Relaxed structures from a DFT study of Mg on W's site at the top of the slip by 1/2[1-11] on (110) in W (Im-3m)

They can include metastable forms and reference structures, such as a clean host or a free molecule. Learned potentials proposed many of the starting structures, and made any amorphous part.

A guest at one site (MgW119), relaxed in r2SCAN with the slip held:
120
Lattice="7.3183 -5.1748 0 1.8296 10.3497 0 0.4574 -1.2937 22.5901" pbc="T T T"
W 5.49 -3.882 1.029
W 1.829 -1.293 1.029
W 4.574 -1.294 1.027
W 7.318 -1.294 1.028
W 0.915 1.294 1.029
W 3.659 1.293 1.029
W 6.403 1.294 1.03
W 2.744 3.882 1.026
W 5.488 3.881 1.028
W 8.233 3.881 1.026
W 1.83 6.468 1.028
W 4.575 6.469 1.031
W 7.32 -5.175 3.272
W 3.66 -2.587 3.27
W 6.401 -2.586 3.272
W 2.747 -0.001 3.271
W 5.489 0 3.27
W 8.235 -0.002 3.272
W 1.828 2.587 3.272
W 4.571 2.589 3.272
W 7.318 2.588 3.269
W 3.66 5.174 3.271
W 6.406 5.174 3.273
W 2.742 7.764 3.272
W 5.487 -3.879 5.509
W 1.836 -1.297 5.509
W 4.574 -1.294 5.522
W 7.313 -1.292 5.509
W 0.915 1.294 5.504
W 3.661 1.292 5.509
W 6.403 1.296 5.506
W 2.742 3.881 5.511
W 5.489 3.881 5.514
W 8.235 3.881 5.511
W 1.829 6.468 5.509
W 4.574 6.467 5.507
W 7.309 -5.193 7.727
W 3.669 -2.593 7.737
W 5.48 0.006 7.737
W 8.226 0.008 7.74
W 1.838 2.605 7.727
W 4.577 2.585 7.744
W 7.318 2.582 7.745
W 3.66 5.181 7.744
W 6.4 5.175 7.743
W 2.751 7.754 7.741
W 6.424 -2.605 7.768
W 2.723 0.018 7.768
W 5.458 -3.882 10.032
W 1.851 -1.373 9.975
W 4.574 -1.292 9.961
W 7.296 -1.216 9.975
Mg 0.917 1.295 9.981
W 3.691 1.291 10.033
W 6.418 1.308 9.996
W 2.721 3.87 9.976
W 5.487 3.881 9.977
W 8.254 3.895 9.977
W 1.831 6.467 10.008
W 4.56 6.454 9.995
W 6.839 -3.868 12.406
W 3.199 -1.27 12.401
W 5.951 -1.314 12.406
W 2.305 1.281 12.408
W 5.046 1.298 12.447
W 7.77 1.279 12.438
W 1.385 3.885 12.42
W 4.123 3.879 12.409
W 6.855 3.88 12.411
W 3.209 6.484 12.434
W 5.934 6.464 12.447
W 2.272 9.051 12.42
W 5.03 -2.584 14.655
W 7.776 -2.59 14.658
W 1.372 0.002 14.658
W 4.116 -0.003 14.656
W 6.867 -0.007 14.67
W 3.2 2.594 14.662
W 5.945 2.59 14.666
W 8.688 2.589 14.665
W 2.291 5.172 14.665
W 5.031 5.173 14.666
W 7.778 5.169 14.662
W 4.111 7.769 14.669
W 6.86 -3.879 16.892
W 3.203 -1.293 16.895
W 5.945 -1.294 16.896
W 2.287 1.292 16.892
W 5.031 1.294 16.896
W 7.776 1.292 16.897
W 1.374 3.88 16.899
W 4.117 3.88 16.898
W 6.862 3.882 16.898
W 3.201 6.47 16.898
W 5.947 6.468 16.896
W 2.286 9.058 16.899
W 5.032 -2.587 19.137
W 7.775 -2.589 19.135
W 1.373 0.001 19.134
W 4.115 0 19.137
W 6.861 0 19.135
W 3.202 2.588 19.137
W 5.946 2.586 19.136
W 8.691 2.588 19.137
W 2.286 5.174 19.136
W 5.032 5.176 19.136
W 7.775 5.175 19.137
W 4.116 7.761 19.136
W 6.862 -3.882 21.379
W 3.201 -1.293 21.379
W 5.946 -1.295 21.379
W 2.287 1.294 21.38
W 5.033 1.293 21.379
W 7.776 1.293 21.379
W 1.371 3.881 21.379
W 4.116 3.881 21.379
W 6.86 3.881 21.379
W 3.204 6.469 21.379
W 5.946 6.469 21.38
W 2.287 9.056 21.379

A guest at one site (MgW119), relaxed in r2SCAN with the slip held:
120
Lattice="7.3183 -5.1748 0 1.8296 10.3497 0 0.4574 -1.2937 22.5901" pbc="T T T"
W 5.487 -3.88 1.029
W 1.831 -1.295 1.029
W 4.574 -1.294 1.026
W 7.321 -1.295 1.029
W 0.914 1.293 1.028
W 3.657 1.295 1.03
W 6.403 1.293 1.027
W 2.745 3.881 1.027
W 5.491 3.879 1.029
W 8.234 3.882 1.028
W 1.827 6.471 1.029
W 4.575 6.468 1.025
W 7.319 -5.175 3.266
W 3.659 -2.587 3.282
W 6.399 -2.584 3.263
W 2.748 -0.004 3.265
W 5.49 0.001 3.268
W 8.232 0 3.272
W 1.829 2.586 3.274
W 4.573 2.587 3.273
W 7.318 2.589 3.274
W 3.658 5.174 3.268
W 6.401 5.178 3.265
W 2.749 7.759 3.263
W 5.506 -3.894 5.533
W 1.813 -1.281 5.534
W 4.572 -1.296 5.499
W 7.314 -1.287 5.507
W 0.928 1.313 5.479
W 3.667 1.291 5.508
W 6.399 1.287 5.51
W 2.749 3.888 5.51
W 5.481 3.884 5.507
W 8.221 3.863 5.479
W 1.833 6.463 5.507
W 4.575 6.471 5.499
Mg 7.316 -5.176 7.746
W 3.659 -2.588 7.741
W 6.387 -2.547 7.745
W 2.784 -0.001 7.747
W 5.493 0.001 7.745
W 8.234 0 7.746
W 1.815 2.57 7.736
W 4.574 2.588 7.743
W 7.332 2.605 7.736
W 3.655 5.172 7.745
W 6.364 5.177 7.748
W 2.762 7.723 7.746
W 5.509 -3.895 9.946
W 1.81 -1.282 9.949
W 4.564 -1.298 10.008
W 7.321 -1.287 9.989
W 0.92 1.323 10.032
W 3.672 1.29 9.983
W 6.398 1.295 9.983
W 2.751 3.88 9.985
W 5.476 3.884 9.985
W 8.229 3.854 10.032
W 1.825 6.463 9.987
W 4.583 6.471 10.009
W 6.855 -3.883 12.427
W 3.195 -1.299 12.413
W 5.948 -1.288 12.43
W 2.288 1.296 12.427
W 5.03 1.29 12.421
W 7.779 1.296 12.416
W 1.369 3.878 12.417
W 4.119 3.886 12.423
W 6.86 3.876 12.431
W 3.201 6.464 12.428
W 5.955 6.474 12.411
W 2.289 9.058 12.427
W 5.03 -2.587 14.663
W 7.777 -2.588 14.666
W 1.374 -0.002 14.663
W 4.117 0 14.664
W 6.863 0 14.664
W 3.201 2.587 14.663
W 5.947 2.588 14.664
W 8.691 2.588 14.667
W 2.285 5.175 14.664
W 5.029 5.175 14.665
W 7.774 5.178 14.664
W 4.118 7.761 14.662
W 6.861 -3.881 16.897
W 3.201 -1.294 16.897
W 5.946 -1.294 16.898
W 2.288 1.293 16.899
W 5.031 1.294 16.897
W 7.775 1.294 16.899
W 1.373 3.881 16.898
W 4.117 3.881 16.897
W 6.86 3.882 16.898
W 3.202 6.469 16.899
W 5.946 6.469 16.898
W 2.287 9.056 16.897
W 5.031 -2.587 19.137
W 7.775 -2.586 19.137
W 1.372 0 19.136
W 4.117 0 19.137
W 6.862 0 19.136
W 3.202 2.586 19.136
W 5.945 2.588 19.138
W 8.69 2.587 19.137
W 2.288 5.174 19.137
W 5.032 5.175 19.137
W 7.776 5.175 19.136
W 4.117 7.763 19.136
W 6.861 -3.882 21.38
W 3.201 -1.293 21.379
W 5.945 -1.294 21.382
W 2.287 1.295 21.378
W 5.031 1.293 21.378
W 7.776 1.293 21.378
W 1.372 3.881 21.378
W 4.117 3.881 21.382
W 6.861 3.881 21.379
W 3.202 6.469 21.379
W 5.947 6.468 21.378
W 2.288 9.056 21.38

A guest at one site (MgW119), relaxed in r2SCAN with the slip held:
120
Lattice="7.3183 -5.1748 0 1.8296 10.3497 0 0.4574 -1.2937 22.5901" pbc="T T T"
W 5.485 -3.879 1.023
W 1.834 -1.296 1.022
W 4.574 -1.293 1.038
W 7.313 -1.292 1.022
W 0.915 1.294 1.021
W 3.662 1.291 1.022
W 6.405 1.295 1.025
W 2.744 3.88 1.033
W 5.489 3.881 1.03
W 8.234 3.883 1.033
W 1.829 6.468 1.031
W 4.573 6.467 1.026
W 7.304 -5.195 3.237
W 1.843 2.606 3.236
W 3.66 -2.584 3.259
W 6.422 -2.6 3.29
W 2.726 0.013 3.291
W 5.488 -0.003 3.259
W 8.23 0.006 3.27
W 4.581 2.585 3.27
W 7.312 2.58 3.273
W 3.665 5.182 3.273
W 6.396 5.177 3.27
W 2.748 7.757 3.27
W 5.448 -3.878 5.511
W 1.845 -1.329 5.511
W 4.574 -1.293 5.509
W 7.302 -1.259 5.512
Mg 0.916 1.296 5.509
W 3.699 1.29 5.51
W 6.406 1.296 5.509
W 2.731 3.862 5.507
W 5.489 3.88 5.512
W 8.246 3.9 5.507
W 1.829 6.468 5.51
W 4.572 6.467 5.509
W 6.424 -2.603 7.721
W 2.724 0.015 7.721
W 8.23 0.005 7.744
W 4.582 2.584 7.743
W 7.315 2.58 7.743
W 3.663 5.182 7.742
W 6.396 5.179 7.743
W 2.747 7.757 7.744
W 7.309 -5.19 7.781
W 3.661 -2.586 7.759
W 5.487 -0.001 7.759
W 1.839 2.603 7.78
W 5.488 -3.881 10.003
W 1.838 -1.293 9.994
W 4.575 -1.294 9.965
W 7.31 -1.294 9.995
W 0.914 1.293 9.999
W 3.661 1.294 10.002
W 6.404 1.293 9.991
W 2.746 3.88 9.974
W 5.487 3.882 9.974
W 8.231 3.882 9.973
W 1.83 6.469 9.983
W 4.573 6.47 9.992
W 6.86 -3.88 12.43
W 3.206 -1.291 12.422
W 5.942 -1.297 12.423
W 2.287 1.294 12.429
W 5.032 1.295 12.429
W 7.777 1.292 12.422
W 1.37 3.881 12.419
W 4.114 3.877 12.411
W 6.864 3.884 12.411
W 3.201 6.471 12.423
W 5.944 6.466 12.432
W 2.289 9.057 12.42
W 5.031 -2.586 14.666
W 7.775 -2.588 14.665
W 1.373 0 14.664
W 4.117 -0.001 14.665
W 6.862 -0.001 14.664
W 3.202 2.589 14.665
W 5.946 2.588 14.66
W 8.689 2.589 14.663
W 2.288 5.173 14.662
W 5.032 5.174 14.661
W 7.776 5.174 14.664
W 4.116 7.763 14.664
W 6.861 -3.882 16.897
W 3.201 -1.294 16.898
W 5.946 -1.293 16.898
W 2.287 1.294 16.898
W 5.033 1.294 16.897
W 7.776 1.294 16.896
W 1.372 3.882 16.898
W 4.117 3.88 16.896
W 6.859 3.882 16.897
W 3.203 6.467 16.897
W 5.946 6.468 16.897
W 2.287 9.056 16.897
W 5.031 -2.588 19.136
W 7.776 -2.587 19.137
W 1.372 0 19.138
W 4.116 0 19.137
W 6.861 0.001 19.14
W 3.202 2.588 19.135
W 5.946 2.587 19.135
W 8.69 2.587 19.135
W 2.288 5.175 19.135
W 5.031 5.175 19.14
W 7.776 5.174 19.137
W 4.116 7.762 19.137
W 6.859 -3.88 21.38
W 3.204 -1.295 21.38
W 5.945 -1.294 21.377
W 2.287 1.294 21.38
W 5.028 1.296 21.381
W 7.775 1.292 21.378
W 1.375 3.879 21.381
W 4.117 3.882 21.378
W 6.864 3.879 21.38
W 3.199 6.471 21.381
W 5.947 6.469 21.378
W 2.287 9.056 21.38

A guest at one site (MgW119), relaxed in r2SCAN with the slip held:
120
Lattice="7.3183 -5.1748 0 1.8296 10.3497 0 0.4574 -1.2937 22.5901" pbc="T T T"
W 4.573 -1.297 1.017
W 7.315 -1.288 1.028
W 0.93 1.313 0.995
W 3.666 1.292 1.027
W 6.397 1.286 1.03
W 2.75 3.889 1.03
W 5.482 3.883 1.028
W 8.22 3.863 0.995
W 1.832 6.463 1.028
W 4.575 6.471 1.017
W 5.507 -3.894 1.05
W 1.811 -1.281 1.051
Mg 7.318 -5.178 3.271
W 3.659 -2.587 3.271
W 6.388 -2.552 3.271
W 2.786 -0.003 3.269
W 5.491 0.004 3.271
W 8.234 0 3.272
W 1.816 2.567 3.271
W 4.574 2.588 3.272
W 7.331 2.608 3.271
W 3.656 5.171 3.271
W 6.362 5.18 3.27
W 2.76 7.727 3.272
W 5.507 -3.895 5.488
W 1.811 -1.28 5.487
W 4.573 -1.297 5.522
W 7.315 -1.289 5.51
W 0.93 1.313 5.544
W 3.666 1.292 5.511
W 6.398 1.287 5.509
W 2.75 3.888 5.509
W 5.482 3.883 5.511
W 8.218 3.862 5.543
W 1.833 6.464 5.51
W 4.574 6.471 5.523
W 7.319 -5.175 7.75
W 3.659 -2.587 7.732
W 5.489 0 7.745
W 8.233 0 7.743
W 1.83 2.586 7.74
W 4.574 2.588 7.742
W 7.318 2.588 7.74
W 3.659 5.175 7.746
W 6.399 -2.585 7.753
W 2.748 -0.005 7.752
W 6.4 5.18 7.752
W 2.749 7.76 7.754
W 5.486 -3.881 9.984
W 1.832 -1.295 9.983
W 4.575 -1.296 9.992
W 7.321 -1.296 9.982
W 0.914 1.294 9.985
W 3.657 1.297 9.984
W 6.403 1.294 9.988
W 2.744 3.883 9.988
W 5.491 3.878 9.983
W 8.234 3.88 9.985
W 1.827 6.472 9.985
W 4.574 6.469 9.992
W 6.861 -3.879 12.421
W 3.2 -1.293 12.425
W 5.946 -1.293 12.419
W 2.287 1.292 12.423
W 5.032 1.291 12.42
W 7.776 1.292 12.423
W 1.373 3.879 12.421
W 4.116 3.882 12.42
W 6.86 3.882 12.422
W 3.202 6.469 12.423
W 5.947 6.469 12.424
W 2.287 9.057 12.42
W 5.031 -2.588 14.664
W 7.775 -2.586 14.663
W 1.371 0 14.663
W 4.118 0 14.663
W 6.861 0 14.661
W 3.202 2.587 14.662
W 5.945 2.588 14.664
W 8.69 2.587 14.662
W 2.288 5.174 14.663
W 5.032 5.175 14.663
W 7.776 5.174 14.662
W 4.117 7.763 14.663
W 6.861 -3.881 16.898
W 3.2 -1.293 16.898
W 5.946 -1.294 16.9
W 2.287 1.295 16.895
W 5.032 1.293 16.896
W 7.776 1.293 16.896
W 1.372 3.88 16.896
W 4.116 3.882 16.9
W 6.862 3.88 16.897
W 3.201 6.469 16.897
W 5.946 6.468 16.897
W 2.287 9.056 16.897
W 5.031 -2.587 19.134
W 7.778 -2.589 19.137
W 1.371 -0.001 19.137
W 4.114 0.002 19.138
W 6.861 0 19.136
W 3.202 2.588 19.136
W 5.949 2.586 19.138
W 8.691 2.587 19.137
W 2.285 5.177 19.138
W 5.032 5.175 19.134
W 7.774 5.176 19.137
W 4.119 7.761 19.137
W 6.856 -3.879 21.373
W 3.206 -1.297 21.374
W 5.947 -1.293 21.378
W 2.286 1.293 21.383
W 5.031 1.294 21.382
W 7.776 1.295 21.382
W 1.372 3.881 21.382
W 4.116 3.88 21.377
W 6.857 3.884 21.374
W 3.206 6.466 21.373
W 5.946 6.468 21.391
W 2.287 9.056 21.373

A guest at one site (MgW119), relaxed in r2SCAN with the slip held:
120
Lattice="7.3183 -5.1748 0 1.8296 10.3497 0 0.4574 -1.2937 22.5901" pbc="T T T"
W 5.447 -3.878 1.029
W 1.845 -1.33 1.028
W 4.574 -1.294 1.028
W 7.302 -1.258 1.028
Mg 0.916 1.296 1.028
W 3.7 1.29 1.027
W 6.406 1.297 1.028
W 2.731 3.861 1.028
W 5.488 3.88 1.028
W 8.247 3.902 1.028
W 1.829 6.468 1.028
W 4.572 6.466 1.028
W 7.303 -5.194 3.304
W 3.66 -2.584 3.283
W 6.422 -2.6 3.25
W 2.726 0.012 3.25
W 5.488 -0.002 3.283
W 8.23 0.005 3.272
W 1.845 2.605 3.303
W 4.581 2.586 3.271
W 7.313 2.58 3.27
W 3.665 5.182 3.27
W 6.396 5.177 3.272
W 2.747 7.757 3.271
W 5.485 -3.878 5.516
W 1.833 -1.295 5.516
W 4.574 -1.294 5.5
W 7.315 -1.292 5.516
W 0.914 1.294 5.517
W 3.663 1.29 5.515
W 6.404 1.295 5.512
W 2.744 3.88 5.506
W 5.489 3.881 5.508
W 8.234 3.882 5.506
W 1.83 6.468 5.508
W 4.574 6.467 5.512
W 7.319 -5.174 7.744
W 3.659 -2.587 7.748
W 6.401 -2.586 7.745
W 2.747 -0.001 7.744
W 5.489 0 7.747
W 8.235 -0.003 7.742
W 1.83 2.587 7.745
W 4.572 2.589 7.742
W 7.319 2.587 7.746
W 3.659 5.175 7.746
W 6.406 5.173 7.743
W 2.742 7.763 7.742
W 5.489 -3.881 9.986
W 1.828 -1.295 9.986
W 4.574 -1.293 9.986
W 7.319 -1.292 9.986
W 0.914 1.292 9.985
W 3.66 1.294 9.985
W 6.404 1.295 9.98
W 2.746 3.879 9.989
W 5.49 3.882 9.988
W 8.232 3.881 9.989
W 1.829 6.469 9.987
W 4.573 6.468 9.981
W 6.862 -3.879 12.422
W 3.203 -1.295 12.42
W 5.946 -1.294 12.422
W 2.287 1.294 12.422
W 5.033 1.294 12.421
W 7.777 1.291 12.421
W 1.371 3.882 12.424
W 4.116 3.882 12.423
W 6.86 3.881 12.425
W 3.201 6.469 12.422
W 5.946 6.466 12.42
W 2.286 9.057 12.423
W 5.031 -2.587 14.664
W 7.776 -2.588 14.664
W 1.372 0 14.664
W 4.116 0.001 14.663
W 6.86 0.001 14.666
W 3.202 2.588 14.662
W 5.946 2.587 14.662
W 8.69 2.587 14.663
W 2.287 5.176 14.662
W 5.032 5.175 14.667
W 7.776 5.174 14.663
W 4.117 7.762 14.662
W 6.859 -3.88 16.898
W 3.204 -1.295 16.898
W 5.946 -1.294 16.894
W 2.287 1.293 16.898
W 5.029 1.296 16.899
W 7.776 1.293 16.896
W 1.374 3.879 16.899
W 4.117 3.882 16.897
W 6.863 3.879 16.899
W 3.2 6.47 16.899
W 5.946 6.469 16.895
W 2.287 9.057 16.898
W 5.031 -2.587 19.147
W 7.772 -2.585 19.13
W 1.372 0 19.13
W 4.12 -0.003 19.13
W 6.862 0.002 19.134
W 3.2 2.586 19.141
W 5.946 2.587 19.139
W 8.692 2.589 19.141
W 2.287 5.175 19.139
W 5.03 5.173 19.135
W 7.772 5.178 19.131
W 4.121 7.76 19.13
W 2.302 1.313 21.346
W 2.271 9.035 21.347
W 6.881 -3.895 21.401
W 3.183 -1.28 21.401
W 5.945 -1.296 21.367
W 5.039 1.292 21.379
W 7.769 1.286 21.38
W 1.369 3.887 21.379
W 4.123 3.889 21.381
W 6.854 3.883 21.379
W 3.205 6.463 21.379
W 5.947 6.472 21.368
